Relaxed structures: R-3m KNdTe2(10-14) on P42/mnm SnO2(100)

2 cells of KNdTe2(10-14) on 6 of SnO2(100), with [20-2-1] along [010]; the film is strained by +4.6% and −2.0% in the plane and −0.1% along its normal. The learned potential PET-MAD placed the film on the substrate, for up to three pairs of terminations. DFT then relaxed up to 6 Å on each side of the interface, with the rest of the substrate held and the rest of the film rigid, and the same atoms of each slab alone.

The interface (14 K, 14 Nd, 96 O, 48 Sn and 28 Te atoms), relaxed in r2SCAN+rVV10:
200
Lattice="0 9.5039 0 -9.6145 0 0 0 0 56" pbc="T T F"
O -6.41 1.725 7.362
O -3.206 1.725 7.362
O -0.001 1.725 7.362
O -6.41 6.477 7.362
O -3.206 6.477 7.362
O -0.001 6.477 7.362
Sn -8.013 2.321 8.397
Sn -4.808 2.321 8.397
Sn -1.603 2.321 8.397
Sn -8.013 7.073 8.397
Sn -4.808 7.073 8.397
Sn -1.603 7.073 8.397
O -6.41 3.425 9.256
O -3.205 3.425 9.256
O 0 3.425 9.256
O -6.41 8.177 9.256
O -3.205 8.177 9.256
O 0 8.177 9.256
O -8.013 0.973 9.914
O -4.809 0.973 9.914
O -1.604 0.973 9.914
O -8.013 5.725 9.914
O -4.809 5.725 9.914
O -1.604 5.725 9.914
Sn -6.411 0.005 10.798
Sn -3.206 0.005 10.798
Sn -0.001 0.005 10.798
Sn -6.411 4.757 10.798
Sn -3.206 4.757 10.798
Sn -0.001 4.757 10.798
O -8.013 3.822 11.706
O -4.809 3.822 11.706
O -1.604 3.822 11.706
O -8.013 8.574 11.706
O -4.809 8.574 11.706
O -1.604 8.574 11.706
O -6.41 1.451 12.258
O -3.205 1.451 12.258
O 0 1.451 12.258
O -6.41 6.203 12.258
O -3.205 6.203 12.258
O 0 6.203 12.258
Sn -8.012 2.376 13.17
Sn -4.807 2.376 13.17
Sn -1.602 2.376 13.17
Sn -8.012 7.128 13.17
Sn -4.807 7.128 13.17
Sn -1.602 7.128 13.17
O -6.41 3.3 14.094
O -3.205 3.3 14.094
O 0 3.3 14.094
O -6.41 8.052 14.094
O -3.205 8.052 14.094
O 0 8.052 14.094
O -8.012 0.923 14.623
O -4.807 0.923 14.623
O -1.602 0.923 14.623
O -8.012 5.676 14.623
O -4.807 5.676 14.623
O -1.602 5.676 14.623
Sn -6.41 0 15.546
Sn -3.205 0 15.546
Sn 0 0 15.546
Sn -6.41 4.752 15.546
Sn -3.205 4.752 15.546
Sn 0 4.752 15.546
O -8.012 3.828 16.47
O -4.807 3.828 16.47
O -1.602 3.828 16.47
O -8.012 8.58 16.47
O -4.807 8.58 16.47
O -1.602 8.58 16.47
O -6.41 1.452 16.999
O -3.205 1.452 16.999
O 0 1.452 16.999
O -6.41 6.204 16.999
O -3.205 6.204 16.999
O 0 6.204 16.999
Sn -8.012 2.376 17.922
Sn -4.807 2.376 17.922
Sn -1.602 2.376 17.922
Sn -8.012 7.128 17.922
Sn -4.807 7.128 17.922
Sn -1.602 7.128 17.922
O -6.41 3.3 18.846
O -3.205 3.3 18.846
O 0 3.3 18.846
O -6.41 8.052 18.846
O -3.205 8.052 18.846
O 0 8.052 18.846
O -8.012 0.923 19.375
O -4.807 0.923 19.375
O -1.602 0.923 19.375
O -8.012 5.676 19.375
O -4.807 5.676 19.375
O -1.602 5.676 19.375
Sn -6.41 0 20.298
Sn -3.205 0 20.298
Sn 0 0 20.298
Sn -6.41 4.752 20.298
Sn -3.205 4.752 20.298
Sn 0 4.752 20.298
O -8.026 3.81 21.176
O -4.793 3.81 21.176
O -1.602 3.835 21.233
O -8.019 8.567 21.195
O -4.8 8.567 21.195
O -1.602 8.554 21.225
O -6.41 1.396 21.772
O -3.163 1.45 21.784
O -0.042 1.449 21.784
O -6.409 6.15 21.799
O -3.188 6.182 21.789
O -0.017 6.182 21.789
Sn -8.048 2.371 22.627
Sn -4.771 2.371 22.627
Sn -8.035 7.137 22.643
Sn -4.783 7.137 22.644
Sn -1.602 7.11 22.744
Sn -1.602 2.454 22.764
O -6.409 3.361 23.331
O -6.409 8.092 23.469
O -9.581 3.398 23.617
O -3.238 3.398 23.617
O -9.61 8.107 23.58
O -3.209 8.107 23.58
O -8.019 1.059 24.191
O -4.8 1.058 24.19
O -8.027 5.816 24.209
O -4.792 5.816 24.209
O -1.602 1.064 24.276
O -1.602 5.76 24.339
Sn -6.409 4.723 24.734
Sn -6.409 9.465 24.916
Sn -9.596 9.465 25.104
Sn -3.223 9.465 25.104
Sn -9.565 4.73 25.237
Sn -3.254 4.73 25.238
O -7.772 3.785 25.88
O -5.046 3.785 25.879
O -1.602 3.737 26.023
O -7.935 8.733 25.991
O -4.884 8.733 25.991
O -1.602 8.731 26.04
Nd -6.408 3.577 27.833
Te -8.984 5.848 27.878
Te -3.834 5.848 27.878
K -6.409 8.291 28.17
Te -8.836 1.451 28.317
Te -3.98 1.452 28.317
Nd -1.601 3.52 28.31
K -1.601 8.377 28.494
Te -6.407 3.73 31.173
Nd -8.779 1.579 31.506
Nd -4.034 1.579 31.506
Te -1.599 3.719 31.468
K -8.816 6.305 31.489
K -3.997 6.305 31.489
Te -6.407 8.914 31.661
Te -1.599 8.945 31.736
Te -8.81 1.625 34.694
Te -4.003 1.625 34.694
K -6.407 4.228 34.837
K -1.599 4.228 34.837
Nd -6.407 8.979 34.837
Nd -1.599 8.979 34.837
Te -8.81 6.83 34.98
Te -4.003 6.83 34.98
Te -6.406 8.994 38.021
Te -1.599 8.994 38.021
K -8.81 2.093 38.163
K -4.003 2.093 38.163
Nd -8.81 6.844 38.163
Nd -4.003 6.844 38.163
Te -6.406 4.695 38.306
Te -1.599 4.695 38.306
Te -8.81 6.859 41.347
Te -4.003 6.859 41.347
Nd -6.407 4.709 41.489
Nd -1.599 4.709 41.489
K -6.407 9.462 41.489
K -1.599 9.462 41.489
Te -8.81 2.56 41.632
Te -4.003 2.56 41.632
Te -6.411 4.695 44.738
Te -1.603 4.695 44.738
Te -6.406 0.32 44.912
Te -1.599 0.32 44.912
Nd -8.809 2.533 44.882
Nd -4.002 2.533 44.882
K -8.81 7.249 44.882
K -4.003 7.249 44.882
Nd -6.404 0.161 48.026
Nd -1.597 0.161 48.026
Te -8.81 2.384 48.091
Te -4.003 2.384 48.091
K -6.403 5.035 48.257
K -1.595 5.035 48.257
Te -8.806 7.633 48.418
Te -3.998 7.633 48.418

The strained slab of R-3m KNdTe2(10-14) alone (14 K, 14 Nd and 28 Te atoms), relaxed in r2SCAN+rVV10:
56
Lattice="0 9.5039 0 -9.6145 0 0 0 0 33.6" pbc="T T F"
Te -8.81 5.776 6.631
Te -4.003 5.776 6.631
K -6.406 8.434 6.7
K -1.598 8.434 6.703
Te -8.809 1.598 6.956
Te -4.002 1.598 6.956
Nd -6.406 3.783 7.074
Nd -1.599 3.783 7.074
Nd -8.809 1.441 10.124
Nd -4.002 1.441 10.124
Te -6.406 3.636 10.109
Te -1.599 3.636 10.109
K -8.81 6.26 10.111
K -4.002 6.26 10.111
Te -6.406 8.831 10.265
Te -1.599 8.831 10.265
Te -8.809 1.455 13.322
Te -4.002 1.455 13.322
K -6.406 4.058 13.465
K -1.599 4.058 13.465
Nd -6.406 8.809 13.465
Nd -1.599 8.809 13.465
Te -8.809 6.66 13.607
Te -4.002 6.66 13.607
Te -6.406 8.824 16.648
Te -1.599 8.824 16.648
K -8.81 1.923 16.791
K -4.003 1.923 16.791
Nd -8.81 6.674 16.791
Nd -4.002 6.674 16.791
Te -6.406 4.526 16.934
Te -1.598 4.526 16.934
Te -8.809 6.689 19.975
Te -4.002 6.689 19.975
Nd -6.406 4.539 20.117
Nd -1.599 4.539 20.117
K -6.406 9.292 20.117
K -1.599 9.292 20.117
Te -8.809 2.39 20.26
Te -4.002 2.39 20.26
Te -6.41 4.525 23.366
Te -1.603 4.525 23.366
Te -6.406 0.15 23.54
Te -1.599 0.15 23.54
Nd -8.808 2.364 23.51
Nd -4.001 2.364 23.51
K -8.81 7.079 23.51
K -4.003 7.079 23.51
Te -8.81 2.214 26.719
Te -4.003 2.214 26.719
Nd -6.403 9.495 26.654
Nd -1.596 9.495 26.654
K -6.402 4.865 26.885
K -1.595 4.865 26.885
Te -8.805 7.463 27.046
Te -3.998 7.463 27.046
